Relaxed structures: C2/c Pd5B2(100) on F-43m ZnS(110)

3 cells of Pd5B2(100) on 4 of ZnS(110), with [001] along [001]; the film is strained by +2.0% and −1.9% in the plane and +0.0% along its normal. The learned potential PET-MAD placed the film on the substrate, for up to three pairs of terminations. DFT then relaxed up to 6 Å on each side of the interface, with the rest of the substrate held and the rest of the film rigid, and the same atoms of each slab alone.

The interface (24 B, 60 Pd, 40 S and 40 Zn atoms), relaxed in r2SCAN+rVV10:
164
Lattice="0 5.3705 0 -15.19 0 0 0 0 44.8" pbc="T T F"
S -11.394 4.121 7.196
S -7.597 4.121 7.196
S -3.799 4.121 7.196
S -0.002 4.121 7.196
Zn -13.294 3.067 7.761
Zn -9.497 3.067 7.761
Zn -5.699 3.067 7.761
Zn -1.902 3.067 7.761
Zn -15.188 5.366 9.136
Zn -11.391 5.366 9.136
Zn -7.593 5.366 9.136
Zn -3.796 5.366 9.136
S -13.29 1.343 9.238
S -9.493 1.343 9.238
S -5.695 1.343 9.238
S -1.898 1.343 9.238
Zn -13.29 2.696 11.144
Zn -9.493 2.696 11.144
Zn -5.695 2.696 11.144
Zn -1.898 2.696 11.144
S -11.391 4.047 11.095
S -7.594 4.047 11.095
S -3.796 4.047 11.095
S 0.001 4.047 11.095
Zn -11.393 0 13.015
Zn -7.595 0 13.015
Zn -3.798 0 13.015
Zn 0 0 13.015
S -13.291 1.343 13.015
S -9.494 1.343 13.015
S -5.696 1.343 13.015
S -1.899 1.343 13.015
Zn -13.291 2.685 14.914
Zn -9.494 2.685 14.914
Zn -5.696 2.685 14.914
Zn -1.899 2.685 14.914
S -11.393 4.028 14.914
S -7.595 4.028 14.914
S -3.798 4.028 14.914
S 0 4.028 14.914
Zn -11.393 0 16.812
Zn -7.595 0 16.812
Zn -3.798 0 16.812
Zn 0 0 16.812
S -13.291 1.343 16.812
S -9.494 1.343 16.812
S -5.696 1.343 16.812
S -1.899 1.343 16.812
Zn -13.291 2.685 18.711
Zn -9.494 2.685 18.711
Zn -5.696 2.685 18.711
Zn -1.899 2.685 18.711
S -11.393 4.028 18.711
S -7.595 4.028 18.711
S -3.798 4.028 18.711
S 0 4.028 18.711
Zn -11.345 0.031 20.551
Zn -0.028 0.041 20.557
S -13.281 1.318 20.564
S -9.461 1.349 20.627
S -5.696 1.342 20.622
S -1.918 1.368 20.613
Zn -7.589 5.335 20.671
Zn -3.804 5.349 20.674
Zn -13.278 2.747 22.366
S -11.337 3.98 22.381
S -15.168 4.058 22.438
Zn -5.668 2.739 22.494
Zn -1.931 2.756 22.488
Zn -9.446 2.595 22.606
S -7.617 4.007 22.606
S -3.79 4.093 22.655
Zn -11.523 0.135 24.002
Zn -14.958 0.253 24.069
S -5.72 1.34 24.34
S -1.818 1.341 24.335
S -13.189 1.629 24.355
S -9.519 1.295 24.57
Zn -7.699 5.148 24.684
Zn -3.68 5.361 24.769
Pd -11.676 2.631 26.217
Pd -6.524 2.647 26.213
Pd -1.52 2.636 26.306
Pd -5.769 5.325 26.316
Pd -0.793 5.315 26.326
Pd -10.737 5.352 26.343
Pd -3.225 4.619 27.348
Pd -14.259 1.907 27.411
Pd -4.14 1.925 27.418
Pd -9.16 1.966 27.357
Pd -13.291 4.603 27.367
Pd -8.22 4.613 27.365
B -12.288 1.102 27.597
B -7.218 1.133 27.625
B -10.285 3.769 27.649
B -0.12 3.806 27.646
B -2.195 1.152 27.703
B -5.212 3.783 27.665
Pd -11.638 2.654 28.913
Pd -6.602 2.699 28.913
Pd -5.902 0.005 28.971
Pd -0.807 0.035 28.957
Pd -1.518 2.739 28.956
Pd -10.982 5.334 28.97
Pd -13.486 0.785 29.825
Pd -8.452 0.798 29.806
Pd -3.353 0.797 29.819
Pd -14.18 3.476 29.808
Pd -9.128 3.477 29.797
Pd -4.081 3.471 29.815
B -12.781 2.369 31.037
B -7.736 2.367 31.045
B -14.895 5.06 31.045
B -9.849 5.056 31.013
B -4.786 5.066 31.03
B -2.66 2.381 31.053
Pd -10.853 1.555 31.376
Pd -5.792 1.564 31.37
Pd -0.717 1.567 31.373
Pd -11.783 4.231 31.378
Pd -6.723 4.24 31.367
Pd -1.655 4.255 31.364
Pd -13.504 0.813 32.513
Pd -8.441 0.813 32.513
Pd -3.378 0.813 32.513
Pd -14.19 3.497 32.516
Pd -9.127 3.497 32.516
Pd -4.064 3.497 32.516
Pd -10.832 0.033 33.776
Pd -5.769 0.033 33.776
Pd -0.706 0.033 33.776
Pd -11.799 2.718 33.777
Pd -6.735 2.718 33.777
Pd -1.672 2.718 33.777
B -14.896 1.918 33.892
B -9.833 1.918 33.892
B -4.769 1.918 33.892
B -12.799 4.604 33.888
B -7.736 4.604 33.888
B -2.673 4.604 33.888
Pd -13.441 0.773 35.179
Pd -8.378 0.773 35.179
Pd -3.315 0.773 35.179
Pd -14.251 3.459 35.181
Pd -9.188 3.459 35.181
Pd -4.124 3.459 35.181
Pd -10.918 1.529 36.316
Pd -5.854 1.529 36.316
Pd -0.791 1.529 36.316
Pd -11.71 4.215 36.315
Pd -6.646 4.215 36.315
Pd -1.583 4.215 36.315
B -12.561 0.501 37.155
B -7.497 0.501 37.155
B -2.434 0.501 37.155
B -15.132 3.185 37.154
B -10.069 3.185 37.154
B -5.005 3.185 37.154
Pd -13.283 2.382 37.613
Pd -8.219 2.382 37.613
Pd -3.156 2.382 37.613
Pd -14.408 5.067 37.614
Pd -9.344 5.067 37.614
Pd -4.281 5.067 37.614

The strained slab of C2/c Pd5B2(100) alone (24 B and 60 Pd atoms), relaxed in r2SCAN+rVV10:
84
Lattice="0 5.3705 0 -15.19 0 0 0 0 25.6" pbc="T T F"
Pd -10.936 0.053 7.13
Pd -5.874 0.053 7.129
Pd -0.811 0.054 7.128
Pd -11.657 2.738 7.129
Pd -6.595 2.737 7.128
Pd -1.532 2.738 7.128
Pd -14.275 1.958 8.242
Pd -9.211 1.957 8.243
Pd -4.148 1.958 8.242
Pd -13.384 4.642 8.242
Pd -8.319 4.642 8.242
Pd -3.257 4.643 8.242
B -12.296 1.149 8.407
B -7.232 1.148 8.407
B -2.169 1.149 8.407
B -10.298 3.834 8.407
B -5.237 3.834 8.406
B -0.173 3.835 8.405
Pd -10.931 0.006 9.779
Pd -5.867 0.006 9.778
Pd -0.803 0.006 9.778
Pd -11.663 2.691 9.778
Pd -6.601 2.692 9.777
Pd -1.537 2.692 9.778
Pd -13.455 0.768 10.658
Pd -8.392 0.768 10.659
Pd -3.327 0.767 10.658
Pd -14.202 3.453 10.66
Pd -9.139 3.454 10.66
Pd -4.076 3.453 10.66
B -12.769 2.373 11.86
B -7.706 2.373 11.861
B -2.643 2.374 11.86
B -14.886 5.059 11.862
B -9.823 5.059 11.862
B -4.76 5.059 11.861
Pd -10.829 1.556 12.197
Pd -5.765 1.556 12.197
Pd -0.702 1.556 12.197
Pd -11.763 4.241 12.198
Pd -6.7 4.241 12.198
Pd -1.636 4.241 12.197
Pd -13.484 0.811 13.35
Pd -8.421 0.811 13.35
Pd -3.358 0.811 13.35
Pd -14.17 3.496 13.353
Pd -9.107 3.496 13.353
Pd -4.044 3.496 13.353
Pd -10.812 0.032 14.613
Pd -5.749 0.032 14.613
Pd -0.686 0.032 14.613
Pd -11.779 2.717 14.614
Pd -6.715 2.717 14.614
Pd -1.652 2.717 14.614
B -14.876 1.917 14.729
B -9.813 1.917 14.729
B -4.749 1.917 14.729
B -12.779 4.603 14.725
B -7.716 4.603 14.725
B -2.653 4.603 14.725
Pd -13.421 0.772 16.016
Pd -8.358 0.772 16.016
Pd -3.295 0.772 16.016
Pd -14.231 3.458 16.018
Pd -9.168 3.458 16.018
Pd -4.104 3.458 16.018
Pd -10.898 1.528 17.152
Pd -5.834 1.528 17.152
Pd -0.771 1.528 17.152
Pd -11.69 4.214 17.152
Pd -6.626 4.214 17.152
Pd -1.563 4.214 17.152
B -12.541 0.5 17.992
B -7.477 0.5 17.992
B -2.414 0.5 17.992
B -15.112 3.184 17.991
B -10.049 3.184 17.991
B -4.986 3.184 17.991
Pd -13.262 2.381 18.45
Pd -8.199 2.381 18.45
Pd -3.136 2.381 18.45
Pd -14.388 5.066 18.451
Pd -9.324 5.066 18.451
Pd -4.261 5.066 18.451

The interface (24 B, 60 Pd, 40 S and 40 Zn atoms), relaxed in r2SCAN+rVV10:
164
Lattice="0 5.3705 0 -15.19 0 0 0 0 44.8" pbc="T T F"
S -11.394 4.121 7.076
S -7.597 4.121 7.076
S -3.799 4.121 7.076
S -0.002 4.121 7.076
Zn -13.294 3.067 7.642
Zn -9.497 3.067 7.642
Zn -5.699 3.067 7.642
Zn -1.902 3.067 7.642
Zn -15.188 5.366 9.017
Zn -11.391 5.366 9.017
Zn -7.593 5.366 9.017
Zn -3.796 5.366 9.017
S -13.29 1.343 9.118
S -9.493 1.343 9.118
S -5.695 1.343 9.118
S -1.898 1.343 9.118
Zn -13.29 2.696 11.024
Zn -9.493 2.696 11.024
Zn -5.695 2.696 11.024
Zn -1.898 2.696 11.024
S -11.391 4.047 10.975
S -7.594 4.047 10.975
S -3.796 4.047 10.975
S 0.001 4.047 10.975
Zn -11.393 0 12.895
Zn -7.595 0 12.895
Zn -3.798 0 12.895
Zn 0 0 12.895
S -13.291 1.343 12.895
S -9.494 1.343 12.895
S -5.696 1.343 12.895
S -1.899 1.343 12.895
Zn -13.291 2.685 14.794
Zn -9.494 2.685 14.794
Zn -5.696 2.685 14.794
Zn -1.899 2.685 14.794
S -11.393 4.028 14.794
S -7.595 4.028 14.794
S -3.798 4.028 14.794
S 0 4.028 14.794
Zn -11.393 0 16.692
Zn -7.595 0 16.692
Zn -3.798 0 16.692
Zn 0 0 16.692
S -13.291 1.343 16.692
S -9.494 1.343 16.692
S -5.696 1.343 16.692
S -1.899 1.343 16.692
Zn -13.291 2.685 18.591
Zn -9.494 2.685 18.591
Zn -5.696 2.685 18.591
Zn -1.899 2.685 18.591
S -11.393 4.028 18.591
S -7.595 4.028 18.591
S -3.798 4.028 18.591
S 0 4.028 18.591
Zn -11.35 0.029 20.43
Zn -0.027 0.034 20.439
S -13.283 1.316 20.442
S -9.461 1.344 20.493
S -5.691 1.342 20.499
S -1.917 1.364 20.494
Zn -7.583 5.337 20.547
Zn -3.801 5.344 20.56
Zn -13.275 2.727 22.259
S -15.167 4.04 22.313
S -11.342 3.976 22.259
Zn -9.441 2.608 22.45
Zn -5.67 2.743 22.363
Zn -1.934 2.743 22.374
S -7.613 4.017 22.485
S -3.788 4.09 22.546
Zn -14.952 0.239 23.934
Zn -11.483 0.16 23.854
S -1.814 1.331 24.23
S -5.717 1.359 24.217
S -13.178 1.605 24.244
S -9.508 1.315 24.405
Zn -7.678 5.201 24.547
Zn -3.676 5.351 24.678
Pd -11.598 2.687 26.117
Pd -6.475 2.665 26.129
Pd -10.657 0.059 26.214
Pd -1.476 2.665 26.201
Pd -5.751 5.355 26.199
Pd -0.775 5.365 26.204
Pd -3.211 4.644 27.343
B -12.258 1.139 27.432
B -0.083 3.828 27.442
Pd -13.28 4.637 27.405
Pd -8.214 4.63 27.404
B -7.212 1.167 27.477
Pd -14.21 1.944 27.5
Pd -4.121 1.938 27.513
B -10.243 3.789 27.454
B -5.17 3.796 27.49
B -2.175 1.188 27.573
Pd -9.154 1.962 27.557
Pd -10.933 0.026 28.825
Pd -5.855 0.072 28.835
Pd -0.756 0.101 28.825
Pd -11.605 2.716 28.807
Pd -6.556 2.759 28.819
Pd -1.461 2.808 28.835
Pd -3.187 0.785 29.919
Pd -14.228 3.48 29.944
Pd -4.121 3.48 29.934
Pd -13.325 0.779 29.956
Pd -8.268 0.781 29.952
Pd -9.19 3.482 29.962
B -10.185 1.596 30.273
B -5.107 1.605 30.299
B -0.039 1.622 30.316
B -12.316 4.287 30.322
B -7.271 4.292 30.324
B -2.205 4.3 30.329
Pd -10.891 0.014 31.495
Pd -5.828 0.014 31.495
Pd -0.764 0.014 31.495
Pd -11.599 2.698 31.496
Pd -6.535 2.698 31.496
Pd -1.472 2.698 31.496
Pd -14.131 1.918 32.435
Pd -9.068 1.918 32.435
Pd -4.005 1.918 32.435
Pd -13.422 4.604 32.434
Pd -8.359 4.604 32.434
Pd -3.296 4.604 32.434
B -14.847 0.328 33.612
B -9.784 0.328 33.612
B -4.72 0.328 33.612
B -12.712 3.013 33.613
B -7.649 3.013 33.613
B -2.585 3.013 33.613
Pd -11.691 1.164 33.998
Pd -6.628 1.164 33.998
Pd -1.565 1.164 33.998
Pd -10.802 3.849 33.997
Pd -5.739 3.849 33.997
Pd -0.676 3.849 33.997
Pd -14.118 1.887 35.097
Pd -9.054 1.887 35.097
Pd -3.991 1.887 35.097
Pd -13.443 4.573 35.094
Pd -8.38 4.573 35.094
Pd -3.317 4.573 35.094
B -12.79 0.824 36.505
B -7.726 0.824 36.505
B -2.663 0.824 36.505
Pd -11.684 2.67 36.509
Pd -6.621 2.67 36.509
Pd -1.558 2.67 36.509
B -14.778 3.509 36.5
B -9.715 3.509 36.5
B -4.652 3.509 36.5
Pd -10.821 5.355 36.504
Pd -5.758 5.355 36.504
Pd -0.695 5.355 36.504
Pd -14.176 1.915 37.739
Pd -9.113 1.915 37.739
Pd -4.049 1.915 37.739
Pd -13.398 4.598 37.737
Pd -8.334 4.598 37.737
Pd -3.271 4.598 37.737

The strained slab of C2/c Pd5B2(100) alone (24 B and 60 Pd atoms), relaxed in r2SCAN+rVV10:
84
Lattice="0 5.3705 0 -15.19 0 0 0 0 25.6" pbc="T T F"
Pd -10.827 0.056 7.025
Pd -5.763 0.056 7.025
Pd -0.7 0.056 7.025
Pd -11.588 2.741 7.026
Pd -6.525 2.741 7.025
Pd -1.462 2.741 7.026
B -12.233 1.133 8.235
B -7.17 1.133 8.235
B -2.107 1.133 8.235
B -10.181 3.818 8.234
B -5.118 3.818 8.234
B -0.054 3.818 8.234
Pd -14.181 1.957 8.327
Pd -9.118 1.957 8.327
Pd -4.054 1.957 8.327
Pd -13.297 4.642 8.326
Pd -8.234 4.642 8.326
Pd -3.17 4.642 8.326
Pd -10.876 0.04 9.661
Pd -5.812 0.04 9.661
Pd -0.749 0.04 9.661
Pd -11.538 2.725 9.662
Pd -6.475 2.726 9.662
Pd -1.412 2.726 9.662
Pd -13.283 0.791 10.798
Pd -8.22 0.791 10.798
Pd -3.156 0.791 10.798
Pd -14.194 3.477 10.798
Pd -9.13 3.477 10.798
Pd -4.067 3.477 10.798
B -10.144 1.606 11.115
B -5.081 1.606 11.115
B -0.018 1.606 11.115
B -12.269 4.291 11.117
B -7.205 4.291 11.117
B -2.142 4.291 11.117
Pd -10.851 0.023 12.329
Pd -5.788 0.023 12.329
Pd -0.725 0.023 12.329
Pd -11.559 2.708 12.33
Pd -6.496 2.708 12.33
Pd -1.433 2.708 12.33
Pd -14.092 1.928 13.27
Pd -9.028 1.928 13.27
Pd -3.965 1.928 13.27
Pd -13.383 4.614 13.269
Pd -8.32 4.614 13.269
Pd -3.256 4.614 13.269
B -14.808 0.338 14.447
B -9.744 0.338 14.447
B -4.681 0.338 14.447
B -12.672 3.022 14.447
B -7.609 3.022 14.447
B -2.546 3.022 14.447
Pd -11.652 1.174 14.832
Pd -6.589 1.174 14.832
Pd -1.525 1.174 14.832
Pd -10.763 3.859 14.831
Pd -5.7 3.859 14.831
Pd -0.636 3.859 14.831
Pd -14.078 1.897 15.932
Pd -9.015 1.897 15.932
Pd -3.951 1.897 15.932
Pd -13.404 4.583 15.929
Pd -8.34 4.583 15.929
Pd -3.277 4.583 15.929
B -12.75 0.834 17.339
B -7.687 0.834 17.339
B -2.624 0.834 17.339
Pd -11.645 2.679 17.343
Pd -6.581 2.679 17.343
Pd -1.518 2.679 17.343
B -14.739 3.519 17.334
B -9.675 3.519 17.334
B -4.612 3.519 17.334
Pd -10.782 5.364 17.339
Pd -5.718 5.364 17.339
Pd -0.655 5.364 17.339
Pd -14.136 1.924 18.574
Pd -9.073 1.924 18.574
Pd -4.01 1.924 18.574
Pd -13.358 4.607 18.571
Pd -8.295 4.607 18.571
Pd -3.231 4.607 18.571

The interface (24 B, 60 Pd, 40 S and 40 Zn atoms), relaxed in r2SCAN+rVV10:
164
Lattice="0 5.3705 0 -15.19 0 0 0 0 44.8" pbc="T T F"
S -11.394 4.121 7.117
S -7.597 4.121 7.117
S -3.799 4.121 7.117
S -0.002 4.121 7.117
Zn -13.294 3.067 7.682
Zn -9.497 3.067 7.682
Zn -5.699 3.067 7.682
Zn -1.902 3.067 7.682
Zn -15.188 5.366 9.057
Zn -11.391 5.366 9.057
Zn -7.593 5.366 9.057
Zn -3.796 5.366 9.057
S -13.29 1.343 9.159
S -9.493 1.343 9.159
S -5.695 1.343 9.159
S -1.898 1.343 9.159
S -11.391 4.047 11.016
S -7.594 4.047 11.016
S -3.796 4.047 11.016
S 0.001 4.047 11.016
Zn -13.29 2.696 11.065
Zn -9.493 2.696 11.065
Zn -5.695 2.696 11.065
Zn -1.898 2.696 11.065
Zn -11.393 0 12.936
Zn -7.595 0 12.936
Zn -3.798 0 12.936
Zn 0 0 12.936
S -13.291 1.343 12.936
S -9.494 1.343 12.936
S -5.696 1.343 12.936
S -1.899 1.343 12.936
Zn -13.291 2.685 14.835
Zn -9.494 2.685 14.835
Zn -5.696 2.685 14.835
Zn -1.899 2.685 14.835
S -11.393 4.028 14.835
S -7.595 4.028 14.835
S -3.798 4.028 14.835
S 0 4.028 14.835
Zn -11.393 0 16.733
Zn -7.595 0 16.733
Zn -3.798 0 16.733
Zn 0 0 16.733
S -13.291 1.343 16.733
S -9.494 1.343 16.733
S -5.696 1.343 16.733
S -1.899 1.343 16.733
Zn -13.291 2.685 18.632
Zn -9.494 2.685 18.632
Zn -5.696 2.685 18.632
Zn -1.899 2.685 18.632
S -11.393 4.028 18.632
S -7.595 4.028 18.632
S -3.798 4.028 18.632
S 0 4.028 18.632
Zn -11.425 0.012 20.496
Zn -7.575 0.014 20.503
S -13.318 1.329 20.55
S -9.503 1.308 20.479
S -1.905 1.321 20.522
S -5.686 1.351 20.524
Zn -3.802 5.342 20.588
Zn -0.013 5.334 20.575
Zn -9.513 2.69 22.318
S -11.447 3.954 22.33
Zn -5.672 2.741 22.399
Zn -1.937 2.681 22.403
S -7.625 4.027 22.385
Zn -13.329 2.606 22.493
S -15.184 3.962 22.477
S -3.791 4.056 22.549
Zn -7.744 0.217 24.059
Zn -11.228 5.327 24.091
S -5.713 1.33 24.222
S -1.826 1.251 24.228
S -9.611 1.515 24.261
S -13.333 1.169 24.417
Zn -0.052 5.032 24.555
Zn -3.887 5.309 24.629
Pd -0.9 2.574 26.138
B -12.959 1.727 26.24
Pd -10.911 2.473 26.324
Pd -5.884 2.552 26.284
Pd -1.928 5.226 26.344
Pd -12 5.148 26.431
Pd -6.942 5.216 26.422
B -15.187 4.341 26.758
B -10.131 4.331 26.807
B -5.028 4.365 26.786
B -7.676 1.701 26.948
B -2.59 1.719 26.974
Pd -13.59 3.253 27.491
Pd -14.349 0.645 27.618
Pd -9.337 0.661 27.71
Pd -4.257 0.69 27.678
Pd -8.498 3.389 27.693
Pd -3.433 3.39 27.724
Pd -0.837 4.085 28.729
Pd -11.851 1.376 28.761
Pd -6.75 1.445 28.819
Pd -1.637 1.432 28.799
Pd -11.054 4.036 28.765
Pd -5.942 4.094 28.766
B -10.41 0.282 29.995
B -0.222 0.25 30.075
B -5.285 0.277 30.061
B -12.466 2.925 30.072
B -7.43 2.98 30.12
B -2.335 2.977 30.082
Pd -13.461 4.821 30.14
Pd -14.42 2.15 30.17
Pd -9.376 2.168 30.187
Pd -4.292 2.175 30.188
Pd -8.423 4.856 30.215
Pd -3.316 4.862 30.199
Pd -11.065 4.067 31.447
Pd -6.001 4.067 31.447
Pd -0.938 4.067 31.447
Pd -11.751 1.382 31.45
Pd -6.688 1.382 31.45
Pd -1.624 1.382 31.45
Pd -14.416 0.611 32.663
Pd -9.353 0.611 32.663
Pd -4.29 0.611 32.663
Pd -13.462 3.296 32.663
Pd -8.399 3.296 32.663
Pd -3.336 3.296 32.663
B -10.359 2.496 32.916
B -5.295 2.496 32.916
B -0.232 2.496 32.916
B -12.458 5.181 32.923
B -7.395 5.181 32.923
B -2.331 5.181 32.923
Pd -11.768 1.393 34.148
Pd -6.705 1.393 34.148
Pd -1.642 1.393 34.148
Pd -11.042 4.077 34.147
Pd -5.979 4.077 34.147
Pd -0.915 4.077 34.147
Pd -14.301 2.161 35.05
Pd -9.238 2.161 35.05
Pd -4.174 2.161 35.05
Pd -13.571 4.846 35.047
Pd -8.507 4.846 35.047
Pd -3.444 4.846 35.047
B -12.96 1.022 36.411
B -7.896 1.022 36.411
B -2.833 1.022 36.411
B -14.919 3.707 36.411
B -9.856 3.707 36.411
B -4.793 3.707 36.411
Pd -10.973 0.177 36.586
Pd -5.91 0.177 36.586
Pd -0.847 0.177 36.586
Pd -11.843 2.863 36.585
Pd -6.779 2.863 36.585
Pd -1.716 2.863 36.585
Pd -14.316 2.109 37.696
Pd -9.252 2.109 37.696
Pd -4.189 2.109 37.696
Pd -13.569 4.793 37.693
Pd -8.505 4.793 37.693
Pd -3.442 4.793 37.693

The strained slab of C2/c Pd5B2(100) alone (24 B and 60 Pd atoms), relaxed in r2SCAN+rVV10:
84
Lattice="0 5.3705 0 -15.19 0 0 0 0 25.6" pbc="T T F"
Pd -10.876 2.457 7.141
Pd -5.814 2.457 7.141
Pd -0.749 2.457 7.141
Pd -11.996 5.142 7.141
Pd -6.933 5.143 7.141
Pd -1.868 5.143 7.141
B -12.722 1.663 7.579
B -7.66 1.663 7.579
B -2.595 1.663 7.578
B -10.149 4.349 7.577
B -5.086 4.349 7.576
B -0.021 4.349 7.577
Pd -14.357 0.64 8.42
Pd -9.294 0.64 8.42
Pd -4.23 0.64 8.418
Pd -13.578 3.325 8.419
Pd -8.515 3.325 8.419
Pd -3.452 3.326 8.416
Pd -11.846 1.38 9.553
Pd -6.782 1.38 9.552
Pd -1.721 1.38 9.552
Pd -11.024 4.064 9.55
Pd -5.96 4.065 9.55
Pd -0.898 4.065 9.55
B -10.375 0.235 10.854
B -5.312 0.235 10.855
B -0.249 0.235 10.854
Pd -14.455 2.126 10.947
Pd -9.39 2.126 10.948
Pd -4.327 2.126 10.947
B -12.493 2.92 10.86
B -7.428 2.921 10.858
B -2.365 2.92 10.861
Pd -13.477 4.811 10.948
Pd -8.413 4.811 10.948
Pd -3.35 4.811 10.946
Pd -11.775 1.331 12.226
Pd -6.712 1.331 12.226
Pd -1.649 1.331 12.226
Pd -11.089 4.016 12.223
Pd -6.026 4.016 12.223
Pd -0.963 4.016 12.223
Pd -14.441 0.56 13.44
Pd -9.377 0.56 13.44
Pd -4.314 0.56 13.44
Pd -13.487 3.245 13.44
Pd -8.423 3.245 13.44
Pd -3.36 3.245 13.44
B -10.383 2.445 13.692
B -5.32 2.445 13.692
B -0.257 2.445 13.692
B -12.482 5.13 13.7
B -7.419 5.13 13.7
B -2.356 5.13 13.7
Pd -11.793 1.342 14.924
Pd -6.73 1.342 14.924
Pd -1.666 1.342 14.924
Pd -11.066 4.026 14.923
Pd -6.003 4.026 14.923
Pd -0.94 4.026 14.923
Pd -14.325 2.11 15.826
Pd -9.262 2.11 15.826
Pd -4.199 2.11 15.826
Pd -13.595 4.795 15.823
Pd -8.532 4.795 15.823
Pd -3.469 4.795 15.823
B -12.984 0.971 17.187
B -7.921 0.971 17.187
B -2.857 0.971 17.187
B -14.944 3.655 17.187
B -9.88 3.655 17.187
B -4.817 3.655 17.187
Pd -10.998 0.126 17.362
Pd -5.935 0.126 17.362
Pd -0.871 0.126 17.362
Pd -11.867 2.812 17.361
Pd -6.804 2.812 17.361
Pd -1.74 2.812 17.361
Pd -14.34 2.058 18.472
Pd -9.277 2.058 18.472
Pd -4.214 2.058 18.472
Pd -13.593 4.742 18.469
Pd -8.53 4.742 18.469
Pd -3.466 4.742 18.469
